Relaxed crystal structures

TlMnCrSe3 (Cmcm), relaxed in r2SCAN:
{"group": "Cmcm", "cell": {"a": 3.82, "b": 14.558, "c": 10.153}, "sites": [["Tl", "4c", 0, 0.7487, 0.25], ["Mn", "4c", 0, 0.4552, 0.25], ["Cr", "4a", 0, 0, 0], ["Se", "4c", 0, 0.0631, 0.25], ["Se", "8f", 0, 0.381, 0.0345]]}

MnCr2Se4 (Fd-3m), relaxed in r2SCAN:
{"group": "Fd-3m", "origin": 2, "cell": {"a": 10.661}, "sites": [["Mn", "8a", 0.125, 0.125, 0.125], ["Cr", "16d", 0.5, 0.5, 0.5], ["Se", "32e", 0.2608, 0.2608, 0.2608]]}

FeCr2Se4 (Fd-3m), relaxed in r2SCAN:
{"group": "Fd-3m", "origin": 2, "cell": {"a": 10.521}, "sites": [["Fe", "8a", 0.125, 0.125, 0.125], ["Cr", "16d", 0.5, 0.5, 0.5], ["Se", "32e", 0.259, 0.259, 0.259]]}

Co3Cr3Se8 (R-3m), relaxed in r2SCAN:
{"group": "R-3m", "cell": {"a": 7.31, "c": 17.96}, "sites": [["Co", "6c", 0, 0, 0.3746], ["Co", "3a", 0, 0, 0], ["Cr", "9d", 0.5, 0, 0.5], ["Se", "6c", 0, 0, 0.2419], ["Se", "18h", 0.1524, 0.8476, 0.083]]}

Cr3MoSe6 (R-3), relaxed in r2SCAN:
{"group": "R-3", "cell": {"a": 6.397, "c": 17.293}, "sites": [["Mo", "3b", 0, 0, 0.5], ["Cr", "3a", 0, 0, 0], ["Cr", "6c", 0, 0, 0.3306], ["Se", "18f", 0.3377, -0.0021, 0.2533]]}

ZnCr2Se4 (Fd-3m), relaxed in PBE:
{"group": "Fd-3m", "origin": 2, "cell": {"a": 10.588}, "sites": [["Zn", "8a", 0.125, 0.125, 0.125], ["Cr", "16d", 0.5, 0.5, 0.5], ["Se", "32e", 0.2605, 0.2605, 0.2605]]}

Cr2VSe4 (C2/m), relaxed in r2SCAN:
{"group": "I2/m", "cell": {"a": 6.394, "b": 3.615, "c": 11.877, "beta": 90.58}, "sites": [["V", "2a", 0, 0, 0], ["Cr", "4i", 0.9831, 0, 0.2548], ["Se", "4i", 0.3339, 0, 0.3667], ["Se", "4i", 0.3311, 0, 0.8737]]}
